Relaxed structures from a DFT study of these cases:
- N on Si's site with added H near the interface of HfO2/SiO2 on Si0.75Ge0.25(001) strained to Si
- N on Si's site near the interface of HfO2/SiO2 on Si0.75Ge0.25(001) strained to Si

They can include metastable forms and reference structures, such as a clean host or a free molecule. Learned potentials proposed many of the starting structures, and made any amorphous part.

A periodic cell (Ge22H4Hf33NO130Si99, net moment 1 μB), relaxed in r2SCAN:
289
Lattice="10.8885 0 0 0 10.8885 0 1.0626 -0.3853 38.1647" pbc="T T T"
O 2.877 2.794 0.093
O 8.342 8.168 0.136
Si 4.083 3.893 0.23
Si 9.508 9.304 0.205
Si 1.626 1.779 0.342
Si 2.032 7.095 0.303
Si 4.102 9.426 0.298
Si 7.236 7.013 0.411
Si 7.534 1.84 0.501
Si 9.177 3.609 0.498
Si 0.28 8.178 1.514
Ge 2.863 0.094 1.565
Si 8.55 0.089 1.646
Si 5.715 2.819 1.634
Si 3.109 5.542 1.646
Ge 5.624 8.217 1.644
Ge 8.341 5.429 1.747
Ge 0.103 2.793 1.778
Si 4.331 1.416 2.962
Ge 1.598 4.248 3.009
Si 9.844 6.831 2.979
Si 1.555 9.56 2.995
Ge 7.054 9.655 2.983
Si 4.373 6.842 3.126
Si 9.801 1.333 3.19
Si 6.962 4.141 3.164
Si 5.655 0.084 4.398
Ge 2.969 2.778 4.382
Si 0.247 5.548 4.448
Si 2.953 8.236 4.391
Ge 8.44 8.207 4.365
Si 0.292 0.001 4.492
Si 8.397 2.761 4.457
Si 5.696 5.529 4.544
Si 1.62 1.411 5.834
Si 7.019 1.416 5.776
Si 4.305 4.147 5.802
Si 9.801 4.142 5.815
Si 1.607 6.889 5.778
Si 4.323 9.588 5.795
Si 9.775 9.564 5.797
Si 7.082 6.902 5.862
Si 2.99 0.072 7.188
Ge 8.403 0.061 7.164
Si 0.279 2.786 7.225
Ge 5.65 2.758 7.17
Ge 2.959 5.523 7.182
Si 8.463 5.529 7.181
Ge 0.217 8.188 7.186
Si 5.705 8.278 7.226
Ge 7.055 4.173 8.537
Si 4.318 1.399 8.6
Si 9.78 1.417 8.57
Si 1.658 4.143 8.623
Si 9.768 6.848 8.625
Si 4.357 6.865 8.569
Ge 1.592 9.597 8.575
Si 7.045 9.661 8.636
Si 5.691 5.511 9.948
Si 11.082 0.051 9.957
Si 5.707 0.171 10.042
Ge 8.375 2.748 9.975
Si 3.084 2.815 10.005
Si 0.277 5.49 9.96
Ge 3.004 8.212 9.981
Si 8.399 8.261 9.952
Si 1.628 1.42 11.191
Si 9.758 4.151 11.265
Si 7.025 6.893 11.272
Si 4.406 9.602 11.32
Si 1.646 6.798 11.354
Si 9.664 9.643 11.383
Si 6.854 1.7 11.537
Si 4.643 4.021 11.46
N 5.966 3.097 12.352
Ge 3.033 0.137 12.592
Ge 11.048 2.647 12.551
Ge 8.356 5.499 12.634
Si 3.076 5.423 12.724
Si 11.119 8.222 12.672
Si 8.194 0.08 12.846
Ge 5.667 8.177 12.769
Si 6.836 3.959 13.748
Ge 1.567 4.029 13.9
Si 1.672 9.6 13.904
Si 9.764 6.863 14.025
Si 9.751 1.289 14.075
Si 4.214 6.868 14.208
Si 4.316 1.225 14.296
Ge 6.98 9.481 14.404
Si 8.547 2.934 15.158
Si 10.831 5.165 15.17
Si 0.523 0.156 15.314
Si 2.616 2.466 15.279
Si 5.817 5.587 15.31
Si 3.208 8.684 15.412
O 9.583 4.146 15.598
Si 8.218 7.715 15.581
Si 5.009 10.284 15.565
O 7.137 6.487 15.684
O 1.503 1.377 15.797
H 0.627 5.694 16.364
O 7.93 2.311 16.539
O 3.028 3.299 16.603
O 11.123 10.199 16.695
O 5.232 5.177 16.782
O 2.37 8.544 16.85
H 5.288 10.644 16.985
O 8.776 7.951 17.116
Si 1.19 9.313 17.685
Si 7.805 2.648 18.118
Si 2.553 3.371 18.142
O 1.021 3.942 18.228
O 9.967 5.854 18.185
O 6.388 3.407 18.3
Si 5.293 4.59 18.28
Si 9.692 7.438 18.365
O 11.105 8.227 18.384
O 9.199 3.387 18.557
O 2.653 1.893 18.768
O 3.774 4.25 18.784
Si 10.446 4.425 18.797
O 1.901 10.239 18.809
O 7.56 1.321 18.987
O 5.91 5.595 19.404
Si 2.017 0.724 19.669
O 8.927 7.699 19.799
O 11.399 1.237 20.032
O 6.644 10.009 20.112
Si 7.517 0.484 20.361
O 10.664 4.639 20.371
O 9.095 0.181 20.655
Si 6.36 5.168 20.915
O 2.875 0.519 21.018
Si 10.36 0.985 21.22
O 7.8 4.499 21.189
Si 9.158 7.954 21.389
O 5.255 4.138 21.55
Hf 5.975 8.753 21.451
O 7.008 1.202 21.715
O 6.363 6.625 21.651
O 10.338 8.905 21.746
O 3.218 5.723 21.812
Hf 9.666 4.415 21.989
O 4.125 8.193 22.037
O 10.001 2.37 22.06
O 9.287 6.538 22.232
O 7.824 8.539 22.223
O 2.83 3.106 22.297
Si 3.867 4.33 22.325
O 1.526 7.662 22.302
O 11.042 0.243 22.492
Si 2.989 7.148 22.523
O 5.374 10.24 22.704
Hf 3.111 0.998 22.921
O 11.26 4.777 23.29
Hf 0.671 9.197 23.277
O 2.565 9.918 23.439
Hf 7.55 6.601 23.488
Hf 6.554 0.829 23.63
O 4.873 1.919 23.704
O 1.569 1.788 23.881
O 3.822 4.558 23.987
O 6.442 4.968 23.967
Hf 10.415 1.508 24.113
O 8.382 1.946 24.131
O 8.831 4.828 24.104
O 3.323 7.168 24.197
O 5.853 7.578 24.193
Hf 1.821 3.801 24.315
Hf 4.421 9.164 24.268
O 11.438 7.797 24.814
Hf 10.406 6 24.879
O 8.708 7.419 24.934
O 10.62 10.572 24.889
O 6.203 10.131 25.014
Hf 5.012 5.885 25.133
O 3.692 0.307 25.201
Hf 7.473 3.569 25.163
O 10.978 3.042 25.408
O 1.358 5.45 25.608
O 6.553 1.646 25.664
Hf 4.516 2.165 25.847
O 2.694 2.986 26.044
O 5.561 3.978 26.085
Hf 2.135 7.288 26.159
O 3.695 8.744 26.171
O 6.68 6.245 26.471
O 3.737 5.994 26.659
O 8.586 9.743 26.662
O 9.773 5.971 26.758
Hf 6.805 -0.262 26.879
Hf 8.282 7.561 26.929
Hf 10.505 10.391 26.944
O 1.44 0.75 27.005
O 1.266 9.095 27.018
Hf 3.005 10.447 27.049
O 7.974 3.73 27.052
O 9.908 1.425 27.182
Hf 0.927 2.692 27.308
O 4.67 0.876 27.492
O 6.472 8.807 27.698
Hf 6.495 4.896 28.046
O 1.923 6.877 28.219
O 9.961 7.927 28.163
O 7.244 1.116 28.32
O 10.373 3.891 28.349
Hf 8.86 2.471 28.523
O 2.228 3.772 28.471
O 4.891 3.662 28.626
Hf 3.369 5.453 28.65
O 8.012 6.153 28.699
Hf 9.946 5.835 28.899
O 5.213 6.381 28.996
O 2.764 9.695 29.013
O 10.608 10.312 29.029
Hf 0.823 8.492 29.127
Hf 5.584 1.859 29.352
O 0.915 1.85 29.505
Hf 5.758 8.322 29.538
O 7.291 3.45 29.553
O 5.394 10.475 29.812
O 3.716 1.49 30.048
O 11.052 6.924 30.265
O 9.263 1.855 30.419
Hf 2.348 2.956 30.355
O 2.886 5.101 30.535
O 7.376 8.21 30.517
Hf 10.891 0.473 30.738
Hf 3.586 10.345 30.67
O 9.537 4.644 30.891
O 4.396 8.459 31.04
O 0.924 9.346 31.036
O 5.849 2.484 31.39
Hf 7.923 3.227 31.544
O 1.941 0.843 31.761
O 1.053 3.67 31.815
Si 10.574 4.489 32.111
Si 7.709 8.4 32.088
O 3.506 3.372 32.222
O 7.074 4.914 32.23
Hf 11.164 7.856 32.295
O 9.881 0.083 32.436
O 2.393 7.198 32.415
O 9.171 7.837 32.351
O 7.462 9.944 32.478
Hf 2.512 5.171 32.619
Si 4.833 2.589 32.669
O 7.808 1.698 32.789
O 11.233 5.802 32.773
O 6.5 7.579 32.901
O 3.209 9.827 32.854
O 4.259 1.109 33.045
Si 8.409 0.239 33.086
Si 2.747 0.466 33.148
O 4.727 5.933 33.098
Hf 4.055 7.941 33.11
O 9.757 3.578 33.217
Si 6.378 5.928 33.243
O 5.445 3.311 34
O 11.202 8.714 34.084
O 1.932 0.778 34.472
O 2.44 5.191 34.584
O 8.269 0.063 34.712
O 7.193 5.839 34.657
Si 9.984 3.433 34.878
O 3.42 7.605 34.97
O 11.512 2.882 35.217
O 8.792 2.507 35.42
O 9.644 4.915 35.417
O 9.267 7.473 35.398
O 3.495 2.547 35.486
Si 5.122 2.798 35.532
Si 10.766 8.14 35.522
Si 1.964 1.963 35.591
Si 8.497 6.063 35.616
Si 2.446 6.445 35.603
Si 7.812 1.24 35.722
O 6.199 1.563 35.67
O 11.827 6.975 35.886
O 5.465 3.797 36.781
O 10.834 9.22 36.767
O 1.879 1.282 37.06
O 2.866 5.888 37.076
O 7.892 5.997 37.123
O 8.134 0.791 37.232
H 10.737 3.663 37.346
H 5.818 9.619 37.259
O 4.052 7.944 37.979

A periodic cell (Ge22H4Hf33NO130Si99, charge -1), relaxed in r2SCAN:
289
Lattice="10.8885 0 0 0 10.8885 0 1.0626 -0.3853 38.1647" pbc="T T T"
O 2.859 2.751 0.05
O 8.329 8.112 0.101
Si 4.061 3.851 0.221
Si 9.487 9.255 0.201
Si 1.614 1.734 0.329
Si 2.015 7.046 0.298
Si 4.092 9.368 0.279
Si 7.22 6.965 0.406
Si 7.523 1.779 0.488
Si 9.163 3.549 0.485
Ge 2.85 0.04 1.536
Si 0.259 8.129 1.491
Si 8.535 0.029 1.64
Si 5.695 2.756 1.587
Si 3.082 5.491 1.638
Ge 5.608 8.165 1.637
Ge 8.321 5.37 1.728
Ge 0.09 2.739 1.767
Si 4.325 1.363 2.927
Ge 1.579 4.194 3.004
Si 9.828 6.776 2.95
Si 1.536 9.507 2.961
Ge 7.046 9.589 2.979
Si 6.931 4.059 3.12
Si 4.351 6.786 3.11
Si 9.794 1.27 3.176
Si 5.644 0.034 4.367
Ge 2.97 2.722 4.352
Si 8.362 2.686 4.418
Si 0.216 5.501 4.427
Ge 8.424 8.125 4.357
Si 2.922 8.186 4.36
Si 5.662 5.43 4.5
Si 0.294 10.827 4.475
Si 4.302 9.544 5.737
Si 7.002 1.349 5.77
Si 1.644 1.354 5.8
Si 4.277 4.087 5.806
Si 9.743 4.083 5.753
Si 1.583 6.84 5.756
Si 7.052 6.768 5.811
Si 9.766 9.499 5.768
Ge 8.392 -0.027 7.147
Si 0.259 2.752 7.102
Si 5.639 8.141 7.093
Si 3.04 0.048 7.179
Ge 5.637 2.7 7.17
Si 8.403 5.404 7.186
Ge 2.914 5.472 7.177
Ge 0.201 8.135 7.175
Si 9.827 1.387 8.459
Si 4.339 6.807 8.548
Si 6.995 9.435 8.477
Ge 1.629 9.561 8.51
Si 1.566 4.077 8.562
Ge 6.998 4.069 8.626
Si 9.729 6.752 8.568
Si 4.357 1.365 8.659
Si 5.797 -0.071 9.929
Si 11.133 0.037 9.853
Si 11.084 5.434 9.945
Si 8.342 8.118 9.887
Ge 8.418 2.581 9.966
Si 3.007 2.843 9.95
Si 5.575 5.44 9.992
Ge 2.972 8.178 9.964
Si 9.505 9.764 11.117
Si 7.67 0.63 11.226
Si 1.626 1.411 11.176
Si 9.682 4.084 11.28
Si 6.967 6.796 11.315
Si 1.442 6.914 11.31
Si 4.398 9.567 11.302
Si 4.368 4.073 11.472
Ge 3.154 0.233 12.588
Ge 11.043 2.657 12.554
Si 2.91 5.578 12.6
Si 10.894 8.375 12.59
Ge 8.185 5.29 12.722
Ge 5.677 8.206 12.787
Si 7.478 0.843 13.549
Si 1.621 9.666 13.797
Ge 1.549 4.127 13.867
N 6.249 2.087 14.047
Si 9.649 6.856 13.988
Si 4.16 6.883 14.147
Si 9.714 1.447 14.158
Si 4.596 1.417 14.303
Si 6.879 3.768 14.337
Ge 6.853 9.573 14.526
Si 0.578 0.26 15.245
Si 2.749 2.61 15.188
Si 10.947 5.348 15.224
Si 3.106 8.707 15.342
Si 5.729 5.638 15.401
Si 8.832 3.109 15.49
O 1.712 1.399 15.59
Si 8.157 7.772 15.585
Si 4.847 10.325 15.615
O 7.035 6.587 15.707
O 9.859 4.311 15.956
H 0.837 6.039 16.281
O 3.039 3.385 16.593
O 11.204 10.392 16.691
O 8.363 2.245 16.815
O 2.289 8.562 16.805
O 5.082 5.439 16.9
O 8.745 7.971 17.126
H 5.049 10.607 17.07
Si 1.191 9.413 17.656
Si 2.603 3.403 18.139
O 6.528 3.615 18.054
O 10.083 5.97 18.238
Si 7.909 2.786 18.256
O 1.091 4.016 18.305
Si 5.323 4.674 18.287
Si 9.692 7.532 18.37
O 11.042 8.411 18.392
O 2.673 1.904 18.724
O 9.243 3.549 18.825
O 3.86 4.192 18.836
O 1.955 10.261 18.82
Si 10.543 4.555 18.881
O 7.43 1.587 19.21
O 5.938 5.606 19.471
Si 2.062 0.754 19.658
O 8.912 7.75 19.818
O 0.565 1.278 20.046
O 6.656 10.104 20.16
Si 7.529 0.572 20.441
O 10.79 4.813 20.455
O 9.123 0.263 20.604
O 2.922 0.574 21.019
Si 6.375 5.206 20.976
Si 10.39 1.038 21.21
O 7.819 4.553 21.262
Si 9.161 7.999 21.401
Hf 5.988 8.814 21.47
O 5.279 4.165 21.607
O 6.367 6.675 21.692
O 3.24 5.76 21.827
O 10.342 8.952 21.754
O 7.088 1.21 21.85
Hf 9.71 4.473 21.994
O 10.029 2.422 22.06
O 4.142 8.234 22.065
O 7.831 8.588 22.246
O 2.845 3.14 22.324
O 9.301 6.593 22.264
O 1.541 7.702 22.308
Si 3.878 4.366 22.351
O 11.041 0.281 22.492
Si 3.002 7.185 22.535
O 5.371 10.283 22.745
Hf 3.141 1.028 22.927
O 11.278 4.812 23.326
Hf 0.679 9.233 23.281
Hf 7.564 6.636 23.508
O 2.571 9.958 23.451
Hf 6.568 0.839 23.718
O 4.89 1.95 23.753
O 1.588 1.807 23.891
O 3.826 4.598 24.011
O 6.457 5.001 23.987
Hf 10.429 1.537 24.111
O 8.848 4.864 24.126
O 8.405 1.98 24.184
O 3.327 7.202 24.212
O 5.861 7.607 24.227
Hf 1.837 3.82 24.336
Hf 4.423 9.188 24.29
O 11.452 7.825 24.821
Hf 10.417 6.032 24.899
O 10.622 10.598 24.892
O 8.717 7.451 24.962
O 6.214 10.13 25.06
O 3.713 0.318 25.229
Hf 7.495 3.602 25.176
Hf 5.026 5.912 25.15
O 10.994 3.057 25.421
O 1.366 5.472 25.637
O 6.571 1.659 25.718
Hf 4.53 2.185 25.883
O 2.708 3.002 26.062
O 5.576 3.998 26.095
Hf 2.143 7.308 26.171
O 3.704 8.759 26.197
O 6.691 6.255 26.49
O 3.746 6.011 26.672
O 8.593 9.761 26.693
O 9.78 5.985 26.775
Hf 6.806 -0.259 26.925
Hf 10.513 10.411 26.947
O 1.448 0.762 27.007
Hf 8.286 7.574 26.953
O 1.268 9.107 27.032
O 7.987 3.744 27.07
Hf 3.012 10.46 27.07
O 9.918 1.441 27.198
Hf 0.93 2.701 27.318
O 4.684 0.875 27.518
O 6.484 8.798 27.719
Hf 6.5 4.899 28.056
O 1.937 6.894 28.234
O 9.958 7.93 28.191
O 7.261 1.117 28.356
O 10.383 3.9 28.361
Hf 8.869 2.482 28.54
O 2.232 3.778 28.478
O 4.895 3.651 28.617
Hf 3.366 5.459 28.655
O 8.011 6.155 28.714
Hf 9.944 5.838 28.916
O 5.213 6.371 29.008
O 2.76 9.707 29.032
O 10.611 10.321 29.032
Hf 0.821 8.496 29.14
Hf 5.591 1.866 29.365
O 0.919 1.851 29.504
O 7.291 3.454 29.564
Hf 5.755 8.309 29.55
O 5.405 10.465 29.819
O 3.722 1.489 30.052
O 11.064 6.916 30.272
O 9.274 1.867 30.431
Hf 2.352 2.952 30.358
O 2.899 5.093 30.54
O 7.373 8.18 30.523
Hf 10.893 0.473 30.743
Hf 3.603 10.345 30.682
O 9.53 4.65 30.891
O 4.393 8.45 31.045
O 0.903 9.342 31.046
O 5.842 2.488 31.393
Hf 7.922 3.226 31.556
O 1.939 0.834 31.755
O 1.045 3.666 31.806
Si 10.567 4.482 32.111
Si 7.702 8.381 32.093
O 3.493 3.357 32.228
O 7.063 4.913 32.219
Hf 11.156 7.847 32.305
O 9.871 0.075 32.429
O 2.384 7.19 32.414
O 9.163 7.819 32.354
O 7.454 9.931 32.456
Hf 2.504 5.161 32.62
Si 4.824 2.578 32.671
O 7.793 1.681 32.775
O 11.225 5.79 32.779
O 6.489 7.571 32.909
O 3.2 9.814 32.853
O 4.255 1.089 33.024
Si 8.397 0.224 33.074
Si 2.739 0.453 33.145
O 4.715 5.921 33.092
Hf 4.043 7.928 33.122
O 9.742 3.562 33.204
Si 6.365 5.916 33.243
O 5.44 3.293 33.998
O 11.186 8.704 34.086
O 1.916 0.757 34.46
O 2.434 5.167 34.576
O 7.178 5.814 34.65
O 8.25 0.036 34.693
Si 9.97 3.408 34.872
O 3.404 7.58 34.969
O 11.502 2.862 35.191
O 8.778 2.476 35.397
O 9.629 4.889 35.404
O 9.25 7.444 35.378
O 3.483 2.52 35.459
Si 5.111 2.775 35.532
Si 10.747 8.116 35.52
Si 1.951 1.941 35.584
Si 8.481 6.036 35.614
Si 2.429 6.417 35.604
Si 7.8 1.208 35.714
O 6.188 1.538 35.66
O 11.807 6.944 35.861
O 5.447 3.777 36.769
O 10.815 9.19 36.76
O 1.861 1.252 37.041
O 2.839 5.844 37.065
O 7.869 5.959 37.109
O 8.14 0.736 37.205
H 5.809 9.549 37.233
H 10.716 3.589 37.323
O 4.045 7.882 37.956

A periodic cell (Ge22H4Hf33NO130Si99, charge -1), relaxed in r2SCAN:
289
Lattice="10.8885 0 0 0 10.8885 0 1.0626 -0.3853 38.1647" pbc="T T T"
O 2.864 2.732 0.073
O 8.337 8.098 0.124
Si 4.068 3.831 0.247
Si 9.495 9.241 0.226
Si 1.613 1.721 0.343
Si 2.018 7.031 0.312
Si 4.092 9.357 0.3
Si 7.223 6.954 0.422
Si 7.521 1.767 0.504
Si 9.159 3.537 0.502
Si 0.264 8.106 1.522
Ge 2.846 0.024 1.556
Si 5.697 2.731 1.628
Si 8.53 0.017 1.658
Ge 8.319 5.356 1.747
Si 3.084 5.475 1.658
Ge 5.609 8.152 1.654
Ge 0.086 2.724 1.781
Si 4.315 1.334 2.962
Ge 1.577 4.175 3.023
Si 9.827 6.75 2.982
Si 1.546 9.488 2.992
Ge 7.042 9.577 3
Si 4.356 6.771 3.131
Si 9.79 1.258 3.195
Si 6.942 4.046 3.154
Si 5.633 -0.001 4.407
Ge 2.958 2.701 4.379
Ge 8.421 8.114 4.373
Si 2.937 8.167 4.397
Si 8.377 2.676 4.46
Si 5.668 5.423 4.526
Si 0.218 5.47 4.463
Si 0.287 10.812 4.489
Si 1.626 1.331 5.829
Si 6.988 1.342 5.78
Si 4.273 4.074 5.817
Si 9.772 4.052 5.829
Si 1.586 6.819 5.778
Si 7.06 6.765 5.839
Si 4.314 9.496 5.815
Si 9.763 9.486 5.782
Ge 8.376 -0.035 7.14
Si 3.009 0.023 7.202
Si 0.275 2.696 7.21
Ge 5.624 2.693 7.183
Ge 2.917 5.45 7.199
Si 8.415 5.415 7.209
Si 5.676 8.099 7.199
Ge 11.087 8.118 7.184
Si 9.755 1.341 8.522
Ge 1.601 9.536 8.545
Si 7.03 9.471 8.538
Si 1.62 4.066 8.641
Ge 7.009 4.07 8.61
Si 4.331 6.731 8.627
Si 9.748 6.752 8.603
Si 4.336 1.341 8.65
Si 5.787 -0.011 9.919
Si 11.058 -0.024 9.892
Si 8.386 8.145 9.93
Ge 8.336 2.583 9.979
Si 11.096 5.405 9.98
Ge 2.983 8.156 9.98
Si 3.067 2.795 10.051
Si 5.614 5.351 10.081
Si 1.54 1.403 11.112
Si 9.639 4.075 11.269
Si 1.566 6.788 11.329
Si 6.965 6.833 11.268
Si 9.723 9.514 11.32
Si 4.396 9.595 11.262
Si 6.918 1.331 11.454
Si 4.399 4.04 11.74
Ge 3.047 0.233 12.469
Ge 11.029 2.66 12.531
Si 8.349 -0.054 12.706
Ge 8.184 5.385 12.67
Ge 5.678 8.216 12.734
Si 11.112 8.181 12.659
Si 2.94 5.579 12.796
N 5.175 3.226 13.181
Si 1.656 9.7 13.814
Si 4.379 1.727 13.888
Ge 1.452 4.118 13.911
Si 9.706 1.316 14.023
Si 6.572 4.016 14.035
Si 9.635 6.859 13.991
Si 4.2 7.036 14.218
Ge 7.039 9.572 14.307
Si 2.638 2.583 15.189
Si 8.424 2.902 15.164
Si 10.673 5.173 15.154
Si 5.114 10.713 15.221
Si 0.535 0.248 15.253
Si 3.294 8.989 15.305
Si 5.755 5.785 15.433
O 9.445 4.136 15.598
Si 8.191 7.835 15.582
O 1.637 1.383 15.692
O 7.056 6.692 15.847
H 0.484 5.699 16.34
H 5.368 0.238 16.636
O 7.998 2.186 16.586
O 3.064 3.339 16.573
O 11.17 10.32 16.672
O 2.527 8.827 16.795
O 5.07 5.464 16.892
O 8.859 8.065 17.086
Si 1.261 9.433 17.628
Si 7.795 2.724 18.091
Si 2.564 3.405 18.099
O 6.409 3.563 18.083
O 1.029 3.98 18.202
O 9.997 5.928 18.202
Si 5.262 4.685 18.275
Si 9.776 7.527 18.312
O 11.219 8.265 18.276
O 9.187 3.468 18.542
O 2.651 1.928 18.736
O 3.776 4.252 18.808
Si 10.458 4.478 18.768
O 1.876 10.295 18.861
O 7.455 1.513 19.096
O 5.905 5.603 19.457
Si 2.024 0.794 19.674
O 9.023 7.804 19.766
O 11.424 1.339 20.067
O 6.649 10.098 20.135
Si 7.513 0.579 20.393
O 10.678 4.658 20.356
O 9.103 0.276 20.621
O 2.895 0.6 21.026
Si 6.362 5.197 20.954
Si 10.367 1.055 21.226
O 7.807 4.541 21.235
Si 9.187 8.01 21.363
Hf 5.988 8.81 21.446
O 5.266 4.162 21.598
O 6.362 6.667 21.672
O 7.042 1.247 21.785
O 3.238 5.771 21.822
O 10.346 8.968 21.772
Hf 9.694 4.472 21.977
O 10.001 2.425 22.093
O 4.14 8.244 22.056
O 9.304 6.589 22.209
O 7.839 8.579 22.194
O 2.826 3.159 22.328
Si 3.871 4.377 22.347
O 1.538 7.71 22.313
O 11.038 0.296 22.498
Si 3.002 7.197 22.532
O 5.394 10.279 22.724
Hf 3.122 1.046 22.929
O 11.277 4.828 23.3
Hf 0.683 9.248 23.289
O 2.578 9.969 23.446
Hf 7.569 6.641 23.476
Hf 6.562 0.864 23.673
O 4.879 1.96 23.733
O 1.576 1.823 23.898
O 3.826 4.61 24.007
O 6.458 5.014 23.977
Hf 10.42 1.549 24.121
O 8.845 4.875 24.108
O 8.391 1.983 24.17
O 3.334 7.214 24.207
O 5.872 7.618 24.208
Hf 1.831 3.838 24.327
Hf 4.434 9.2 24.275
O 11.451 7.836 24.822
Hf 10.418 6.04 24.887
O 8.718 7.456 24.938
O 10.628 10.606 24.894
O 6.214 10.156 25.038
Hf 5.031 5.928 25.142
O 3.708 0.338 25.224
Hf 7.489 3.613 25.17
O 10.985 3.083 25.418
O 1.368 5.487 25.623
O 6.561 1.678 25.696
Hf 4.527 2.197 25.873
O 2.704 3.018 26.055
O 5.576 4.015 26.089
Hf 2.148 7.321 26.166
O 3.709 8.775 26.184
O 6.692 6.272 26.485
O 3.749 6.025 26.666
O 8.597 9.769 26.677
O 9.778 5.997 26.764
Hf 6.812 -0.242 26.903
Hf 8.29 7.585 26.935
Hf 10.516 10.419 26.948
O 1.45 0.776 27.008
O 1.275 9.12 27.03
O 7.987 3.755 27.062
Hf 3.016 10.473 27.064
O 9.919 1.451 27.189
Hf 0.933 2.716 27.312
O 4.685 0.892 27.512
O 6.485 8.822 27.711
Hf 6.502 4.913 28.051
O 1.937 6.903 28.229
O 9.965 7.944 28.178
O 7.26 1.133 28.34
O 10.382 3.913 28.356
Hf 8.871 2.493 28.534
O 2.234 3.791 28.475
O 4.899 3.668 28.617
Hf 3.371 5.472 28.651
O 8.016 6.169 28.707
Hf 9.948 5.853 28.908
O 5.217 6.389 29.003
O 2.767 9.718 29.029
O 10.615 10.332 29.032
Hf 0.826 8.508 29.139
Hf 5.594 1.877 29.362
O 0.92 1.866 29.505
Hf 5.761 8.328 29.545
O 7.295 3.465 29.561
O 5.409 10.485 29.82
O 3.724 1.503 30.05
O 11.062 6.93 30.269
O 9.273 1.873 30.426
Hf 2.355 2.967 30.356
O 2.902 5.107 30.537
O 7.376 8.194 30.523
Hf 10.897 0.485 30.743
Hf 3.606 10.358 30.682
O 9.536 4.657 30.895
O 4.402 8.466 31.046
O 0.909 9.353 31.047
O 5.848 2.498 31.395
Hf 7.926 3.235 31.555
O 1.944 0.845 31.757
O 1.053 3.679 31.809
Si 10.572 4.492 32.116
Si 7.707 8.394 32.093
O 3.502 3.372 32.227
O 7.07 4.92 32.228
Hf 11.161 7.861 32.31
O 9.878 0.086 32.43
O 2.39 7.202 32.417
O 9.168 7.834 32.355
O 7.459 9.943 32.459
Hf 2.511 5.173 32.62
Si 4.83 2.591 32.675
O 7.802 1.693 32.779
O 11.231 5.803 32.779
O 6.498 7.581 32.912
O 3.205 9.825 32.857
O 4.258 1.102 33.028
Si 8.404 0.235 33.077
Si 2.744 0.464 33.148
O 4.723 5.933 33.094
Hf 4.049 7.939 33.125
O 9.753 3.571 33.212
Si 6.373 5.927 33.248
O 5.44 3.301 34.009
O 11.188 8.707 34.098
O 1.921 0.766 34.465
O 2.443 5.173 34.576
O 8.261 0.044 34.696
O 7.183 5.825 34.659
Si 9.978 3.414 34.88
O 3.412 7.584 34.974
O 11.509 2.867 35.205
O 8.786 2.48 35.406
O 9.634 4.894 35.413
O 9.256 7.448 35.395
O 3.488 2.523 35.475
Si 5.117 2.775 35.543
Si 10.754 8.115 35.534
Si 1.956 1.943 35.595
Si 8.485 6.04 35.625
Si 2.439 6.418 35.609
Si 7.807 1.212 35.72
O 6.195 1.538 35.658
O 11.816 6.943 35.866
O 5.456 3.76 36.795
O 10.826 9.178 36.785
O 1.866 1.248 37.05
O 2.846 5.84 37.071
O 7.874 5.956 37.122
O 8.137 0.74 37.214
H 10.71 3.577 37.34
H 5.808 9.54 37.254
O 4.044 7.871 37.976
